Relaxed structures: amorphous Si22Te58S20

A learned potential made each cell by melting and quenching, and DFT then relaxed it at 0 K.

A cell of the glass, with its volume free (20 S, 22 Si and 58 Te atoms), relaxed in r2SCAN+rVV10:
100
Lattice="15.1246 0 0 0 15.1246 0 0 0 15.1246" pbc="T T T"
Te 0.413 4.981 0.015
Si 9.792 8.722 0.512
Si 4.006 7.78 0.732
S 9.132 10.75 0.835
S 5.512 9.297 0.883
S 7.489 1.665 1.047
Te 2.86 0.844 1.184
Si 7.729 14.626 1.173
S 12.507 11.616 1.503
Te 3.025 3.619 1.801
Te 0.971 11.304 2.121
Si 10.477 11.648 2.245
Te 9.468 7.037 2.289
Te 5.678 13.892 2.434
Te 9.921 14.165 2.445
Te 6.825 4.82 2.993
Te 3.236 6.956 2.969
Te 14 4.462 3.286
Te 14.794 9.01 3.302
Te 11.644 8.321 3.501
Te 3.214 11.276 3.588
Te 14.367 0.088 3.781
Te 4.948 2.968 3.761
Te 6.838 11.804 3.774
Te 11.396 3.949 4.035
Te 5.675 6.979 4.277
Te 10.403 10.588 4.555
Te 1.41 1.316 4.96
Si 0.016 3.386 5.286
S 13.858 11.869 5.473
Te 8.494 13.236 5.502
Te 1.055 8.894 5.653
Te 2.51 12.791 5.813
Si 13.779 13.982 5.899
Te 7.645 2.082 5.999
Te 1.677 5.069 6.185
Si 12.111 4.31 6.404
Si 0.553 11.262 6.411
Te 9.459 7.092 6.522
Te 11.491 14.615 6.746
Te 5.691 0.355 6.821
S 13.679 2.872 6.773
Te 12.892 6.644 6.969
Te 3.932 2.469 7.175
Te 4.335 8.437 7.236
Te 6.508 4.727 7.469
Te 10.211 3.201 7.701
Si 15.099 5.789 7.939
Te 8.581 9.897 7.923
Te 0.064 14.698 7.917
Te 7.478 12.571 7.995
Si 8.901 5.342 8.149
S 0.281 11 8.522
Te 11.691 12.399 8.507
Te 4.318 10.677 8.904
S 0.949 7.393 9
Te 5.712 6.907 9.107
Si 14.165 12.677 9.05
Te 3.24 14.127 9.489
Te 2.897 1.723 9.669
Te 14.705 4.191 9.837
Te 12.439 9.652 10.178
Te 9.621 9.802 10.422
Te 9.114 6.136 10.566
Te 6.909 2.648 10.687
Si 0.684 6.227 10.766
Te 5.41 13.65 11.126
Te 9.615 14.777 11.073
S 14.513 12.772 11.168
S 10.925 3.209 11.275
Te 3.149 9.845 11.257
S 13.335 0.928 11.423
Si 8.917 3.881 11.708
S 2.472 5.803 11.878
Si 13.08 11.391 11.955
Si 11.318 1.249 12.056
Te 5.802 9.549 12.084
S 14.737 7.344 12.246
S 1.359 1.533 12.736
Te 5.428 2.554 13.007
Si 14.39 1.672 13.143
Te 10.951 12.074 13.11
Si 8.878 0.228 13.411
Si 1.258 6.645 13.422
Te 13.526 4.016 13.531
Te 4.329 14.615 13.492
Te 8.5 7.959 13.625
S 14.163 10.67 13.684
S 8.685 4.014 13.837
Si 7.667 2.116 14.064
Si 6.083 8.275 14.2
Te 2.09 12.983 14.176
S 7.852 13.729 14.346
Si 1.294 0.218 14.441
Te 11.035 0.897 14.53
S 5.025 6.43 14.546
Te 1.987 8.717 14.655
Si 12.279 10.686 14.703
S 14.317 0.373 14.853
S 11.787 8.61 14.857

A cell of the glass, with its volume free (20 S, 22 Si and 58 Te atoms), relaxed in r2SCAN+rVV10:
100
Lattice="15.0463 0 0 0 15.0463 0 0 0 15.0463" pbc="T T T"
Te 10.977 6.338 0.11
Te 12.937 11.345 0.12
Si 6.615 10.943 0.327
Te 6.151 2.44 0.459
Te 1.927 10.935 0.592
Si 14.169 2.031 0.681
S 5.464 9.188 0.713
Te 11.825 2.363 1.551
S 3.048 14.877 1.695
Te 13.203 9.124 1.81
Te 8.445 3.214 1.853
S 0.655 2.432 2.158
S 5.808 6.031 2.415
Te 7.007 12.303 2.443
Te 14.396 13.914 2.454
Si 1.271 0.451 2.714
S 8.32 8.68 2.653
Te 13.778 5.799 2.84
Si 6.983 4.516 3.398
Te 1.349 6.542 3.424
Si 7.001 7.284 3.645
Te 1.449 9.256 3.576
Si 3.759 14.697 3.717
Te 11.447 9.645 3.773
Si 7.465 10.247 3.87
Te 6.005 0.717 4.048
S 3.498 3.884 4.304
Te 4.229 12.285 4.356
Te 9.957 13.21 4.443
Si 5.484 3.127 4.61
S 2.044 0.475 4.726
S 8.102 5.805 4.716
Te 12.129 0.951 4.75
Te 5.57 8.938 4.89
Te 12.252 6.507 4.983
Te 8.847 11.023 5.813
Te 10.445 2.798 5.958
Te 2.111 12.304 6.22
Te 13.768 12.922 6.215
Si 11.472 14.032 6.238
Te 13.101 10.256 6.259
Si 3.686 4.313 6.391
Te 1.82 9.626 6.379
S 5.578 3.413 6.752
Te 12.507 4.404 6.847
S 3.672 6.345 7.076
Te 8.212 0.626 7.274
S 1.938 3.642 7.415
S 0.119 6.7 7.487
Te 7.731 7.768 7.849
Te 6.344 13.735 8.033
Te 14.384 1.112 8.122
Si 1.903 5.662 8.066
S 3.145 0.586 8.398
Te 11.549 7.45 8.423
Te 10.478 14.535 8.519
Te 5.737 9.608 8.635
Te 11.475 10.216 8.712
Te 9.168 4.286 9.075
Si 1.337 0.391 9.511
Si 0.121 7.172 9.587
Si 4.527 14.489 9.583
Te 0.632 9.633 9.781
Si 7.996 6.369 9.92
Te 13.165 2.681 9.967
Te 3.715 12.187 10.021
Te 0.872 12.98 9.98
S 1.777 5.948 10.183
Te 8.876 11.6 10.22
Te 7.491 2.451 10.32
S 3.983 3.63 10.585
S 6 6.068 10.607
Te 12.889 13.438 10.609
Te 12.94 6.7 10.697
Te 6.73 10.092 11.124
S 1.368 1.476 11.348
Si 5.921 4.09 11.433
S 4.869 0.374 11.542
Si 3.414 1.938 11.694
Te 9.524 7.381 11.677
Te 8.411 13.776 11.855
Te 12.767 0.688 12.021
Si 1.334 9.622 12.217
Te 3.673 8.683 12.58
Te 10.008 3.288 12.952
Te 12.664 9.661 12.957
Te 1.339 12.011 13.097
Si 9.219 5.648 13.463
Te 14.848 8.089 13.538
Si 5.927 4.371 13.817
Te 14.211 3.827 13.947
Te 9.839 12.872 14.045
Te 3.523 5.205 14.072
S 5.267 12.007 14.106
Te 3.115 2.475 14.169
S 7.253 5.993 14.273
Te 8.798 10.337 14.265
Si 4.059 10.269 14.537
Si 11.756 3.991 14.657
Te 14.44 14.743 14.774

A cell of the glass, with its volume free (20 S, 22 Si and 58 Te atoms), relaxed in r2SCAN+rVV10:
100
Lattice="14.9843 0 0 0 14.9843 0 0 0 14.9843" pbc="T T T"
Te 14.367 11.946 0.038
Te 3.392 10.507 0.29
Te 8.256 6.972 0.38
Te 13.684 1.116 0.643
Te 10.849 13.053 0.596
Te 0.466 4.57 0.938
Te 9.51 0.454 1.03
S 2.115 14.095 0.992
Te 10.671 3.639 1.134
Te 1.455 7.146 1.134
Si 0.005 14.033 1.32
Si 2.756 3.517 1.397
Te 10.664 6.45 1.585
Te 6.55 3.357 1.903
Te 4.5 5.278 1.885
Te 6.977 8.488 2.288
Te 14.464 8.554 2.646
Si 12.998 0.902 3.068
Te 2.652 1.861 3.342
Te 9.605 10.22 3.458
Te 10.638 0.197 3.602
Te 8.144 12.556 3.58
Te 14.649 14.103 3.804
S 13.519 2.767 3.945
Te 3.629 8.708 4.033
Te 1.714 10.637 4.105
Te 12.309 10.911 4.091
S 6.353 0.41 4.308
Si 6.348 2.574 4.302
Te 13.554 6.659 4.522
Te 6.907 6.763 4.462
Te 10.021 4.056 4.744
Te 0.942 5.412 5.062
Te 3.197 12.878 5.073
Te 4.087 3.339 5.191
Te 9.482 7.419 5.757
Si 7.921 3.292 5.943
S 6.59 10.051 5.93
Si 13.211 2.342 6.03
Si 7.664 11.884 5.961
Si 6.375 0.172 6.45
Te 11.95 0.207 6.544
Te 3.967 7.831 6.675
Te 11.881 4.387 6.782
Te 12.959 10.968 6.786
Si 8.363 9.374 6.901
Te 0.528 1.881 6.976
S 9.369 11.267 7.094
S 6.402 13.154 7.132
Te 14.41 13.465 7.132
Te 4.07 0.918 7.345
Te 8.378 1.315 7.438
Te 6.697 4.999 7.374
Si 1.118 5.973 7.525
Te 2.384 12.019 7.539
Te 1.594 8.391 7.946
Te 11.493 7.963 7.982
S 2.567 4.662 8.457
S 14.378 5.196 8.63
S 7.73 8.554 8.759
Si 0.768 3.559 8.88
Te 8.668 4.968 9.339
Si 9.447 7.394 9.299
Te 3.509 13.903 9.265
S 10.508 14.199 9.652
Te 14.331 13.415 9.896
Te 12.561 2.459 10.072
Te 14.015 8.306 10.349
Si 12.368 14.965 10.43
S 5.146 6.989 10.536
Te 3.581 2.115 11.021
Te 0.779 2.317 11.055
S 6.702 10.179 11.221
Te 12.43 10.383 11.182
Te 6.406 13.944 11.226
S 3.267 9.777 11.408
Si 5.155 8.79 11.663
Si 10.162 13.915 11.74
Te 9.448 7.374 11.842
S 9.663 11.835 11.913
Te 12.715 4.478 12.357
Si 4.912 6.145 12.509
Si 6.045 11.766 12.518
S 12.065 14.497 12.516
Te 8.318 0.324 12.706
S 2.377 12.857 12.713
Te 0.368 8.1 12.797
Si 11.313 8.802 12.786
S 2.958 5.38 12.926
Si 3.763 11.252 12.88
Te 6.338 4.147 12.997
Si 3.89 3.459 13.087
Te 10.254 3.924 13.418
S 5.315 7.924 13.635
Te 13.011 7.173 13.992
Si 9.527 11.597 14.039
S 10.634 9.824 14.571
S 3.233 2.235 14.706
Si 1.83 12.38 14.737
Te 7.118 11.664 14.794

A cell of the glass, with its volume free (20 S, 22 Si and 58 Te atoms), relaxed in r2SCAN+rVV10:
100
Lattice="15.0162 0 0 0 15.0162 0 0 0 15.0162" pbc="T T T"
Te 11.985 5.201 0.089
Te 6.157 4.225 0.398
S 1.838 12.589 0.468
Si 14.833 13.21 0.879
Si 4.394 10.351 0.953
Te 3.405 1.196 1.152
S 6.057 8.995 1.218
Te 10.254 6.984 1.332
Te 13.103 11.449 1.362
S 11.935 1.529 1.592
Te 8.741 11.695 1.651
Te 1.296 2.881 1.836
Te 14.374 8.271 1.836
Si 2.326 14.091 1.929
Te 3.284 6.642 1.961
Si 11.899 3.645 2.067
S 8.621 0.431 2.462
S 0.294 14.381 2.618
Si 7.153 10.064 2.713
Si 10.311 1.605 2.987
S 9.951 3.702 2.97
Te 0.69 6.099 3.062
Si 4.028 11.249 3.119
Te 12.049 8.045 3.247
S 3.909 13.414 3.18
Te 4.048 4.508 3.724
Te 13.579 4.11 3.869
Te 8.63 8.453 3.936
Te 6.554 6.478 4.012
Te 10.013 12.179 4.037
S 5.854 10.913 4.185
Si 9.113 14.526 4.346
Te 2.168 10.206 4.424
S 10.752 0.792 4.909
Te 1.514 1.678 5.281
S 13.413 10.615 5.326
Te 7.979 4.958 5.778
Te 7.099 14.751 5.816
Te 3.687 5.363 6.343
Te 3.446 0.112 6.563
S 10.927 8.751 6.724
Te 3.553 9.216 6.672
S 0.676 12.795 6.785
Te 1.427 3.823 6.917
Te 14.399 7.14 6.917
Si 12.999 9.226 6.904
Te 11.706 4.826 6.989
Si 13.789 11.862 7.024
Te 7.567 10.726 7.139
S 12.266 13.342 7.104
Te 8.338 13.317 7.823
Te 8.066 6.768 7.932
Si 10.609 6.969 7.901
Te 4.874 11.275 7.965
Te 13.726 1.736 8.317
Te 9.875 3.258 8.406
S 13.568 10.415 8.577
Si 1.068 13.165 8.845
Si 12.908 14.434 8.843
Te 2.564 0.161 9.124
Si 13.938 6.909 9.434
Te 4.956 7.982 9.549
S 14.563 4.848 9.593
Si 11.722 2.182 9.779
Te 4.873 3.491 9.779
Te 2.148 11.076 9.767
Te 3.305 5.781 9.933
Te 10.159 11.263 9.899
Te 8.02 9.476 10.038
S 14.297 13.32 10.035
Te 11.55 7.269 10.224
Te 7.372 1.102 10.362
Te 10.962 14.837 10.363
Te 0.497 8.171 10.947
Te 5.962 12.471 11.098
Si 14.275 4.486 11.674
Te 8.263 5.045 11.673
Te 12.047 3.325 12.026
Si 6.062 14.793 12.103
Si 5.024 2.826 12.254
Si 7.39 2.786 12.324
Te 1.108 2.862 12.265
Te 1.982 12.29 12.266
S 4.202 0.81 12.396
Te 4.125 8.795 12.39
Si 10.52 10.846 12.361
S 12.609 10.401 12.685
Si 4.312 11.346 12.68
Te 8.748 9.189 12.899
Te 14.331 6.663 12.986
S 10.417 12.599 13.605
Te 13.823 14.181 13.784
Te 3.84 4.374 13.887
Te 8.99 1.764 13.963
Si 12.447 12.082 14.001
Te 7.642 6.168 14.198
Te 7.206 14.706 14.367
Te 14.742 2.387 14.64
S 5.027 11.93 14.632
Te 2.541 9.018 14.967

A cell of the glass, with its volume free (20 S, 22 Si and 58 Te atoms), relaxed in r2SCAN+rVV10:
100
Lattice="15.0706 0 0 0 15.0706 0 0 0 15.0706" pbc="T T T"
Si 9.382 3.709 0.097
S 13.441 7.182 0.136
Te 6.561 14.024 0.147
Si 2.641 9.878 0.185
Si 8.121 0.93 0.698
Te 8.631 11.309 0.703
Te 1.139 2.545 0.789
S 8.307 7.052 0.766
Te 12.572 11.456 0.762
Te 6.137 10.01 1.278
S 3.694 8.598 1.446
Te 1.4 5.233 1.648
Te 0.949 11.004 1.703
Te 3.909 1.301 1.978
Te 9.947 4.64 2.373
Te 2.916 13.836 2.627
Te 0.045 8.47 2.867
Te 11.413 12.926 2.881
Te 12.733 1.522 2.99
Si 9.56 11.175 3.008
Te 8.6 0.644 3.157
Te 10.722 8.922 3.191
Si 10.408 2.407 3.416
Te 0.341 14.447 3.365
Te 5.82 5.296 3.929
Te 13.419 5.883 4.013
Te 5.683 12.481 4.227
S 2.509 6.483 5.124
Si 1.277 8.279 5.08
Te 8.074 11.356 5.07
S 2.246 10.161 5.33
Te 5.917 15.02 5.347
Si 13.027 2.265 5.388
Si 11.812 9.458 5.4
Te 13.154 11.596 5.503
S 2.479 1.676 5.597
Te 7.137 3.502 5.578
Te 14.746 4.097 5.633
S 5.287 8.649 5.591
Si 1.006 0.099 5.678
Si 4.594 6.635 5.713
Te 10.641 2.991 5.868
Si 13.046 7.519 5.934
S 8.692 6.827 6.155
Si 3.785 0.315 6.669
S 14.978 7.995 6.731
Si 3.714 9.511 6.749
Te 13.946 0.473 6.934
S 10.433 9.673 7.043
Te 2.237 13.466 7.051
Si 7.577 5.361 7.272
S 12.013 6.588 7.556
Si 10.112 7.623 7.572
S 4.526 11.065 7.947
Te 5.233 5.879 8.045
Te 14.13 11.027 8.069
Te 7.403 13.19 8.201
S 2.762 8.403 8.321
Te 4.689 1.408 8.776
Te 8.414 1.704 8.863
Te 12.499 3.396 9.141
Te 11.124 1.042 9.188
Te 8.764 4.725 9.415
Te 0.406 5.72 9.513
Si 3.415 10.076 9.496
Te 12.611 12.7 9.646
Te 2.132 3.571 9.74
Te 7.886 11.004 9.843
Te 5.266 14.016 9.818
Te 9.202 7.566 9.859
Te 1.706 11.558 10.626
S 4.432 9.371 11.249
Te 11.368 10.933 11.322
Te 7.835 1.514 11.597
S 12.719 6.873 11.558
Si 14.26 5.35 11.661
Te 13.277 3.04 11.909
Te 3.703 3.561 12.033
Te 9.201 14.232 12.029
Te 5.711 5.423 12.055
Te 7.3 12.257 12.252
Si 2.896 10.296 12.441
S 7.659 8.266 12.917
Te 13.695 10.319 12.856
S 0.762 5.753 13.026
Te 10.181 5.058 13.186
Si 12.733 8.015 13.359
S 1.641 8.98 13.57
Si 9.261 7.262 13.943
S 10.794 8.764 13.875
S 3.761 11.343 14.092
Te 4.568 6.763 14.348
Te 0.905 13.305 14.265
Te 4.458 0.619 14.443
Te 10.432 1.43 14.793
Si 6.663 8.042 14.824
Si 14.811 5.56 14.861
Te 13.472 13.918 14.928
Te 6.938 3.037 15.017
Te 13.58 3.38 14.955

A cell of the glass, with its volume free (20 S, 22 Si and 58 Te atoms), relaxed in r2SCAN+rVV10:
100
Lattice="14.9626 0 0 0 14.9626 0 0 0 14.9626" pbc="T T T"
S 4.414 7.148 0.031
Te 11.955 7.395 0.011
Te 12.489 10.069 0.37
S 4.772 10.65 0.487
Si 6.685 11.597 0.615
Te 3.368 3.576 0.777
Te 13.904 4.096 0.911
Si 10.183 10.608 1.19
Te 10.48 13.148 1.367
Te 2.678 13.789 1.457
Te 13.948 1.659 2.097
Te 7.028 0.683 2.329
S 0.738 7.016 2.272
Te 5.438 3.972 2.615
Te 7.394 8.231 2.711
S 7.09 11.831 2.708
Si 8.395 13.535 2.762
Si 14.88 5.188 2.984
Te 9.976 9.152 3.285
Te 11.379 1.315 3.358
Te 2.344 10.178 3.551
Te 9.873 3.589 3.693
Te 1.568 3.509 3.914
S 3.816 6.98 3.94
Si 1.819 7.727 3.978
Si 3.689 4.854 4.228
S 13.205 5.539 4.278
Te 14.905 13.504 4.358
Te 13.225 9.438 4.477
Te 7.547 6.177 4.557
Si 6.364 0.879 4.761
S 4.233 1.104 5.026
Te 9.461 13.686 5.018
Si 13.838 7.234 5.439
Si 1.283 11.587 5.407
Te 5.821 9.792 5.654
S 6.983 2.658 5.803
S 1.002 7.103 5.824
Te 6.948 13.828 6.136
Te 12.419 2.019 6.34
S 4.171 4.573 6.301
S 2.977 12.591 6.276
Si 4.933 2.581 6.429
Te 10.439 4.094 6.396
Te 9.378 7.159 6.361
Te 8.293 9.899 6.741
Te 14.155 14.359 6.866
Te 14.743 10.354 7.064
Te 4.052 9.039 7.634
Te 1.574 0.791 7.71
Te 12.826 7.02 7.764
Te 11.551 11.322 7.795
S 0.807 4.438 7.967
Si 3.356 11.398 8.044
Te 10.681 14.47 8.31
Te 4.465 1.748 8.751
Te 9.057 12.266 8.9
Te 8.969 1.632 8.996
Si 0.317 2.607 8.962
Si 14.699 5.942 9.068
Te 12.785 2.335 9.153
Te 5.091 12.854 9.214
Te 1.286 11.27 9.362
Te 4.325 5.781 9.712
S 1.159 7.405 9.741
Te 6.257 3.809 9.885
Te 8.581 5.755 10.272
Te 12.477 10.621 10.34
Te 7.38 8.529 10.42
Te 7.628 0.36 11.011
S 1.163 2.755 10.952
Te 6.509 11.27 11.02
S 0.219 14.256 11.041
Te 13.532 5.49 11.235
Si 5.4 7.252 11.432
Si 0.396 7.16 11.748
Te 3.737 9.103 11.772
Te 11.57 12.66 11.951
Si 0.275 1.192 12.054
Te 10.767 7.941 12.517
Te 14.922 9.546 12.514
Si 13.61 14.049 12.495
Te 2.978 12.862 12.638
S 13.176 1.196 12.68
Si 9.339 5.873 12.663
Te 9.345 0.138 13.175
S 1.648 6.17 13.159
Te 10.952 4.043 13.319
Te 4.787 3.62 13.375
Si 5.544 6.052 13.507
S 1.485 1.205 13.816
Si 2.826 7.868 13.762
Si 1.46 14.07 14.246
S 14.43 13.24 14.322
Te 8.39 10.178 14.392
Te 9.093 2.456 14.605
Te 7.806 6.088 14.641
S 6.206 13.429 14.582
Si 4.226 12.616 14.785
Te 1.319 9.522 14.928
